Relaxed structures: R3m ZrCl2(0001) on F-43m InP(100)

10 cells of ZrCl2(0001) on 6 of InP(100), with [10-10] along [001]; the film is strained by +4.2% and +0.3% in the plane and −0.9% along its normal. The learned potential PET-MAD placed the film on the substrate, for up to three pairs of terminations. DFT then relaxed up to 6 Å on each side of the interface, with the rest of the substrate held and the rest of the film rigid, and the same atoms of each slab alone.

The interface (80 Cl, 48 In, 48 P and 40 Zr atoms), relaxed in r2SCAN+rVV10:
216
Lattice="4.162 4.162 0 -12.4861 12.4861 0 0 0 60.48" pbc="T T F"
In -0.001 0.005 6.744
In -4.163 4.167 6.744
In -8.325 8.329 6.744
P 0.001 5.946 6.949
P -4.161 10.108 6.949
P -8.323 14.27 6.949
P 0.001 2.387 6.951
P -4.161 6.549 6.951
P -8.323 10.711 6.951
In 2.082 2.08 8.504
In -2.08 6.242 8.504
In 2.078 6.243 8.505
In -6.242 10.404 8.504
In -2.084 10.405 8.505
In -6.247 14.567 8.505
P -2.088 4.161 9.992
P 2.088 4.16 9.993
P -6.25 8.323 9.992
P -2.074 8.322 9.993
P -10.412 12.485 9.992
P -6.236 12.485 9.993
In 0 0 11.456
In -4.162 4.162 11.456
In 0 4.162 11.456
In -8.324 8.324 11.456
In -4.162 8.324 11.456
In -8.324 12.486 11.456
P 0 2.081 12.927
P -4.162 6.243 12.927
P 0 6.243 12.927
P -8.324 10.405 12.927
P -4.162 10.405 12.927
P -8.324 14.567 12.927
In -2.081 2.081 14.399
In 2.081 2.081 14.399
In -6.243 6.243 14.399
In -2.081 6.243 14.399
In -10.405 10.405 14.399
In -6.243 10.405 14.399
P -2.081 4.162 15.87
P 2.081 4.162 15.87
P -6.243 8.324 15.87
P -2.081 8.324 15.87
P -10.405 12.486 15.87
P -6.243 12.486 15.87
In 0 0 17.342
In -4.162 4.162 17.342
In 0 4.162 17.342
In -8.324 8.324 17.342
In -4.162 8.324 17.342
In -8.324 12.486 17.342
P 0 2.081 18.813
P -4.162 6.243 18.813
P 0 6.243 18.813
P -8.324 10.405 18.813
P -4.162 10.405 18.813
P -8.324 14.567 18.813
In -2.081 2.081 20.285
In 2.081 2.081 20.285
In -6.243 6.243 20.285
In -2.081 6.243 20.285
In -10.405 10.405 20.285
In -6.243 10.405 20.285
P -2.081 4.162 21.756
P 2.081 4.162 21.756
P -6.243 8.324 21.756
P -2.081 8.324 21.756
P -10.405 12.486 21.756
P -6.243 12.486 21.756
In 0 0 23.228
In -4.162 4.162 23.228
In 0 4.162 23.228
In -8.324 8.324 23.228
In -4.162 8.324 23.228
In -8.324 12.486 23.228
P -0.001 2.086 24.697
P -4.158 6.249 24.697
P 0 6.237 24.696
P -8.322 10.409 24.695
P -4.158 10.401 24.696
P -8.322 14.563 24.695
In 2.083 2.085 26.178
In -6.238 6.249 26.18
In -2.078 6.244 26.184
In 2.08 6.24 26.181
In -10.403 10.404 26.179
In -6.24 10.406 26.178
P -2.378 4.155 27.739
P 2.379 4.162 27.747
P -6.535 8.329 27.745
P -1.778 8.334 27.735
P -10.699 12.491 27.73
P -5.945 12.482 27.736
In 0 4.155 28.02
In -4.155 8.333 28.014
In -8.322 12.485 28.01
Cl -1.629 1.758 31.143
Cl 1.697 2.576 31.145
Cl -0.79 5.093 31.147
Cl -6.627 6.737 31.146
Cl -5.79 10.079 31.143
Cl -4.133 4.252 31.154
Cl -3.308 7.572 31.153
Cl -9.118 9.253 31.152
Cl -11.628 11.734 31.156
Cl -8.296 12.577 31.153
Zr -0.232 3.149 32.831
Zr 3.094 3.983 32.828
Zr -2.736 5.641 32.834
Zr 0.604 6.488 32.832
Zr -5.237 8.145 32.834
Zr -1.899 8.977 32.833
Zr -7.722 10.636 32.835
Zr -4.395 11.477 32.828
Zr -10.234 13.138 32.836
Zr -6.887 13.978 32.836
Cl -1.631 1.752 34.513
Cl 1.697 2.587 34.515
Cl -4.131 4.248 34.519
Cl -0.797 5.084 34.512
Cl -6.631 6.745 34.516
Cl -3.301 7.577 34.514
Cl -9.121 9.243 34.517
Cl -5.791 10.079 34.515
Cl -11.627 11.741 34.519
Cl -8.292 12.574 34.514
Cl 0.284 1.168 37.535
Cl -2.213 3.665 37.535
Cl 1.116 4.498 37.535
Cl -4.71 6.162 37.535
Cl -1.381 6.995 37.535
Cl -7.208 8.66 37.535
Cl -3.878 9.492 37.535
Cl -9.705 11.157 37.535
Cl -6.375 11.989 37.535
Cl -8.872 14.486 37.535
Zr -1.647 1.732 39.223
Zr 1.683 2.565 39.223
Zr -4.144 4.23 39.223
Zr -0.814 5.062 39.223
Zr -6.641 6.727 39.223
Zr -3.311 7.559 39.223
Zr -9.138 9.224 39.223
Zr -5.809 10.057 39.223
Zr -11.636 11.721 39.223
Zr -8.306 12.554 39.223
Cl 0.284 1.166 40.911
Cl -2.213 3.663 40.911
Cl 1.116 4.496 40.911
Cl -4.71 6.16 40.911
Cl -1.381 6.993 40.911
Cl -7.208 8.658 40.911
Cl -3.878 9.49 40.911
Cl -9.705 11.155 40.911
Cl -6.375 11.987 40.911
Cl -8.873 14.485 40.911
Cl -0.271 3.11 43.951
Cl 3.059 3.943 43.951
Cl -2.768 5.607 43.951
Cl 0.561 6.44 43.951
Cl -5.265 8.105 43.951
Cl -1.936 8.937 43.951
Cl -7.763 10.602 43.951
Cl -4.433 11.434 43.951
Cl -10.26 13.099 43.951
Cl -6.93 13.931 43.951
Zr 0.296 1.178 45.64
Zr -2.202 3.675 45.64
Zr 1.128 4.507 45.64
Zr -4.699 6.172 45.64
Zr -1.369 7.004 45.64
Zr -7.196 8.669 45.64
Zr -3.866 9.502 45.64
Zr -9.693 11.166 45.64
Zr -6.364 11.999 45.64
Zr -8.861 14.496 45.64
Cl -0.271 3.108 47.327
Cl 3.059 3.941 47.327
Cl -2.768 5.606 47.327
Cl 0.561 6.438 47.327
Cl -5.265 8.103 47.327
Cl -1.936 8.935 47.327
Cl -7.763 10.6 47.327
Cl -4.433 11.432 47.327
Cl -10.26 13.097 47.327
Cl -6.93 13.93 47.327
Cl -1.678 1.702 50.349
Cl 1.652 2.535 50.349
Cl -4.175 4.2 50.349
Cl -0.845 5.032 50.349
Cl -6.672 6.697 50.349
Cl -3.342 7.529 50.349
Cl -9.169 9.194 50.349
Cl -5.84 10.027 50.349
Cl -11.667 11.691 50.349
Cl -8.337 12.524 50.349
Zr -0.281 3.099 52.035
Zr 3.049 3.931 52.035
Zr -2.778 5.596 52.035
Zr 0.552 6.428 52.035
Zr -5.275 8.093 52.035
Zr -1.946 8.925 52.035
Zr -7.772 10.59 52.035
Zr -4.443 11.423 52.035
Zr -10.27 13.088 52.035
Zr -6.94 13.92 52.035
Cl -1.679 1.698 53.726
Cl 1.65 2.53 53.726
Cl -4.177 4.195 53.726
Cl -0.847 5.027 53.726
Cl -6.674 6.692 53.726
Cl -3.344 7.524 53.726
Cl -9.171 9.189 53.726
Cl -5.842 10.021 53.726
Cl -11.668 11.686 53.726
Cl -8.339 12.519 53.726

The strained slab of R3m ZrCl2(0001) alone (80 Cl and 40 Zr atoms), relaxed in r2SCAN+rVV10:
120
Lattice="4.162 4.162 0 -12.4861 12.4861 0 0 0 35.84" pbc="T T F"
Cl -1.619 1.755 6.631
Cl 1.71 2.587 6.631
Cl -4.117 4.252 6.631
Cl -0.787 5.084 6.631
Cl -6.613 6.749 6.631
Cl -3.284 7.581 6.631
Cl -9.111 9.246 6.631
Cl -5.782 10.078 6.631
Cl -11.608 11.743 6.631
Cl -8.279 12.576 6.631
Zr -0.221 3.153 8.317
Zr 3.108 3.985 8.316
Zr -2.719 5.65 8.316
Zr 0.611 6.482 8.316
Zr -5.216 8.147 8.317
Zr -1.886 8.98 8.316
Zr -7.713 10.645 8.316
Zr -4.383 11.477 8.316
Zr -10.21 13.142 8.316
Zr -6.88 13.975 8.317
Cl -1.619 1.755 9.999
Cl 1.711 2.588 9.999
Cl -4.116 4.252 9.999
Cl -0.787 5.085 9.999
Cl -6.614 6.749 9.999
Cl -3.284 7.582 9.999
Cl -9.111 9.246 9.999
Cl -5.781 10.079 9.999
Cl -11.608 11.744 9.999
Cl -8.278 12.576 9.999
Cl 0.311 1.187 13.03
Cl -2.186 3.684 13.03
Cl 1.143 4.517 13.03
Cl -4.684 6.182 13.03
Cl -1.354 7.014 13.03
Cl -7.181 8.679 13.03
Cl -3.851 9.511 13.03
Cl -9.678 11.176 13.03
Cl -6.348 12.009 13.03
Cl -8.846 14.506 13.03
Zr -1.62 1.752 14.718
Zr 1.71 2.584 14.718
Zr -4.117 4.249 14.718
Zr -0.787 5.082 14.718
Zr -6.614 6.746 14.718
Zr -3.285 7.579 14.718
Zr -9.111 9.243 14.718
Zr -5.782 10.076 14.718
Zr -11.609 11.741 14.718
Zr -8.279 12.573 14.718
Cl 0.311 1.185 16.405
Cl -2.186 3.683 16.405
Cl 1.143 4.515 16.405
Cl -4.684 6.18 16.405
Cl -1.354 7.012 16.405
Cl -7.181 8.677 16.405
Cl -3.851 9.51 16.405
Cl -9.678 11.174 16.405
Cl -6.348 12.007 16.405
Cl -8.846 14.504 16.405
Cl -0.244 3.13 19.446
Cl 3.086 3.962 19.446
Cl -2.741 5.627 19.446
Cl 0.588 6.459 19.446
Cl -5.239 8.124 19.446
Cl -1.909 8.956 19.446
Cl -7.736 10.621 19.446
Cl -4.406 11.454 19.446
Cl -10.233 13.118 19.446
Cl -6.903 13.951 19.446
Zr 0.322 1.197 21.134
Zr -2.175 3.694 21.134
Zr 1.155 4.527 21.134
Zr -4.672 6.191 21.134
Zr -1.342 7.024 21.134
Zr -7.169 8.689 21.134
Zr -3.84 9.521 21.134
Zr -9.666 11.186 21.134
Zr -6.337 12.018 21.134
Zr -8.834 14.515 21.134
Cl -0.244 3.128 22.821
Cl 3.085 3.96 22.821
Cl -2.741 5.625 22.821
Cl 0.588 6.457 22.821
Cl -5.239 8.122 22.821
Cl -1.909 8.955 22.821
Cl -7.736 10.619 22.821
Cl -4.406 11.452 22.821
Cl -10.233 13.117 22.821
Cl -6.903 13.949 22.821
Cl -1.651 1.722 25.843
Cl 1.679 2.554 25.843
Cl -4.148 4.219 25.843
Cl -0.819 5.051 25.843
Cl -6.645 6.716 25.843
Cl -3.316 7.549 25.843
Cl -9.143 9.213 25.843
Cl -5.813 10.046 25.843
Cl -11.64 11.711 25.843
Cl -8.31 12.543 25.843
Zr -0.254 3.118 27.529
Zr 3.076 3.95 27.529
Zr -2.751 5.615 27.529
Zr 0.578 6.448 27.529
Zr -5.248 8.113 27.529
Zr -1.919 8.945 27.529
Zr -7.746 10.61 27.529
Zr -4.416 11.442 27.529
Zr -10.243 13.107 27.529
Zr -6.913 13.939 27.529
Cl -1.653 1.717 29.22
Cl 1.677 2.549 29.22
Cl -4.15 4.214 29.22
Cl -0.82 5.047 29.22
Cl -6.647 6.711 29.22
Cl -3.317 7.544 29.22
Cl -9.144 9.209 29.22
Cl -5.815 10.041 29.22
Cl -11.642 11.706 29.22
Cl -8.312 12.538 29.22

The interface (80 Cl, 48 In, 48 P and 40 Zr atoms), relaxed in r2SCAN+rVV10:
216
Lattice="4.162 4.162 0 -12.4861 12.4861 0 0 0 64" pbc="T T F"
P 0.004 6.188 7.239
P -4.158 10.35 7.239
P -8.32 14.512 7.239
In -1.606 6.25 9.062
In 1.602 6.253 9.072
In -5.768 10.412 9.062
In -2.56 10.415 9.072
In -9.93 14.574 9.062
In -6.722 14.577 9.072
P -2.086 4.17 10.473
P 2.081 4.167 10.47
P -6.248 8.332 10.473
P -2.081 8.329 10.47
P -10.41 12.494 10.473
P -6.243 12.491 10.47
In -0.003 0.025 11.969
In -0.002 4.137 11.964
In -4.165 4.187 11.969
In -8.328 8.349 11.969
In -4.164 8.3 11.964
In -8.326 12.461 11.964
P 0 2.081 13.433
P -4.162 6.243 13.433
P 0 6.243 13.433
P -8.324 10.405 13.433
P -4.162 10.405 13.433
P -8.324 14.567 13.433
In -2.081 2.081 14.905
In 2.081 2.081 14.905
In -6.243 6.243 14.905
In -2.081 6.243 14.905
In -10.405 10.405 14.905
In -6.243 10.405 14.905
P -2.081 4.162 16.376
P 2.081 4.162 16.376
P -6.243 8.324 16.376
P -2.081 8.324 16.376
P -10.405 12.486 16.376
P -6.243 12.486 16.376
In 0 0 17.848
In -4.162 4.162 17.848
In 0 4.162 17.848
In -8.324 8.324 17.848
In -4.162 8.324 17.848
In -8.324 12.486 17.848
P 0 2.081 19.319
P -4.162 6.243 19.319
P 0 6.243 19.319
P -8.324 10.405 19.319
P -4.162 10.405 19.319
P -8.324 14.567 19.319
In -2.081 2.081 20.791
In 2.081 2.081 20.791
In -6.243 6.243 20.791
In -2.081 6.243 20.791
In -10.405 10.405 20.791
In -6.243 10.405 20.791
P -2.081 4.162 22.262
P 2.081 4.162 22.262
P -6.243 8.324 22.262
P -2.081 8.324 22.262
P -10.405 12.486 22.262
P -6.243 12.486 22.262
In 0 0 23.733
In -4.162 4.162 23.733
In 0 4.162 23.733
In -8.324 8.324 23.733
In -4.162 8.324 23.733
In -8.324 12.486 23.733
P 0 2.081 25.205
P -4.162 6.243 25.205
P 0 6.243 25.205
P -8.324 10.405 25.205
P -4.162 10.405 25.205
P -8.324 14.567 25.205
In -2.104 2.13 26.685
In -2.022 6.323 26.686
In -6.253 10.407 26.65
In -2.135 10.419 26.709
In -10.362 14.504 26.705
In -6.261 14.551 26.669
P 2.14 4.164 28.126
P -6.26 8.344 28.075
P -6.223 12.505 28.131
P -2.046 4.249 28.167
P -10.315 12.397 28.266
P -2.053 8.315 28.424
In -4.068 5.359 29.301
In 0.068 3.74 29.529
In -8.156 11.614 29.479
In 0.048 0.496 29.553
In -4.114 12.111 29.625
In -5.077 9.496 30.146
P -3.175 7.621 30.239
P -7.554 9.889 31.161
P -0.126 2.134 31.329
Cl -4.33 5.655 34.112
Cl -0.993 6.483 34.133
Cl -6.833 8.155 34.137
Cl -3.504 8.993 34.113
Cl -6 11.5 34.15
Cl -1.832 3.158 34.175
Cl 1.505 3.992 34.177
Cl -9.346 10.666 34.184
Cl -11.817 13.134 34.211
Cl -8.497 13.987 34.176
Zr -0.437 4.563 35.843
Zr -2.935 7.058 35.806
Zr 0.393 7.892 35.825
Zr -5.431 9.555 35.815
Zr -2.101 10.386 35.808
Zr -4.597 12.885 35.835
Zr 2.06 2.063 35.868
Zr 2.892 5.393 35.863
Zr -7.926 12.049 35.851
Zr -7.095 15.377 35.876
Cl -1.847 3.176 37.528
Cl 1.485 4.002 37.541
Cl -4.336 5.668 37.495
Cl -1.015 6.504 37.506
Cl -6.818 8.149 37.503
Cl -3.497 8.987 37.491
Cl -9.312 10.642 37.539
Cl -5.983 11.475 37.517
Cl -8.493 13.973 37.548
Cl 0.66 0.668 37.554
Cl 0.089 2.587 40.545
Cl 3.419 3.419 40.545
Cl -2.408 5.084 40.545
Cl 0.921 5.916 40.545
Cl -4.905 7.581 40.545
Cl -1.576 8.413 40.545
Cl -7.402 10.078 40.545
Cl -4.073 10.911 40.545
Cl -9.9 12.575 40.545
Cl -6.57 13.408 40.545
Zr 0.656 0.654 42.233
Zr -1.841 3.151 42.233
Zr 1.488 3.983 42.233
Zr -4.339 5.648 42.233
Zr -1.009 6.481 42.233
Zr -6.836 8.145 42.233
Zr -3.506 8.978 42.233
Zr -9.333 10.643 42.233
Zr -6.004 11.475 42.233
Zr -8.501 13.972 42.233
Cl 0.089 2.585 43.921
Cl 3.419 3.417 43.921
Cl -2.408 5.082 43.921
Cl 0.921 5.914 43.921
Cl -4.905 7.579 43.921
Cl -1.576 8.411 43.921
Cl -7.403 10.076 43.921
Cl -4.073 10.909 43.921
Cl -9.9 12.573 43.921
Cl -6.57 13.406 43.921
Cl 2.031 2.031 46.961
Cl -0.466 4.529 46.961
Cl 2.864 5.361 46.961
Cl -2.963 7.026 46.961
Cl 0.367 7.858 46.961
Cl -5.46 9.523 46.961
Cl -2.131 10.356 46.961
Cl -7.957 12.02 46.961
Cl -4.628 12.853 46.961
Cl -7.125 15.35 46.961
Zr 0.101 2.596 48.649
Zr 3.43 3.428 48.649
Zr -2.397 5.093 48.649
Zr 0.933 5.926 48.649
Zr -4.894 7.591 48.649
Zr -1.564 8.423 48.649
Zr -7.391 10.088 48.649
Zr -4.061 10.92 48.649
Zr -9.888 12.585 48.649
Zr -6.559 13.417 48.649
Cl 2.031 2.03 50.337
Cl -0.466 4.527 50.337
Cl 2.864 5.359 50.337
Cl -2.963 7.024 50.337
Cl 0.367 7.857 50.337
Cl -5.46 9.521 50.337
Cl -2.131 10.354 50.337
Cl -7.957 12.018 50.337
Cl -4.628 12.851 50.337
Cl -7.125 15.348 50.337
Cl 0.625 0.624 53.359
Cl -1.873 3.121 53.359
Cl 1.457 3.953 53.359
Cl -4.37 5.618 53.359
Cl -1.04 6.451 53.359
Cl -6.867 8.115 53.359
Cl -3.537 8.948 53.359
Cl -9.364 10.613 53.359
Cl -6.035 11.445 53.359
Cl -8.532 13.942 53.359
Zr 2.022 2.02 55.045
Zr -0.476 4.517 55.045
Zr 2.854 5.35 55.045
Zr -2.973 7.014 55.045
Zr 0.357 7.847 55.045
Zr -5.47 9.512 55.045
Zr -2.14 10.344 55.045
Zr -7.967 12.009 55.045
Zr -4.638 12.841 55.045
Zr -7.135 15.339 55.045
Cl -1.874 3.116 56.736
Cl 1.455 3.948 56.736
Cl -4.372 5.613 56.736
Cl -1.042 6.446 56.736
Cl -6.869 8.111 56.736
Cl -3.539 8.943 56.736
Cl -9.366 10.608 56.736
Cl -6.036 11.44 56.736
Cl -11.863 13.105 56.736
Cl -8.534 13.937 56.736
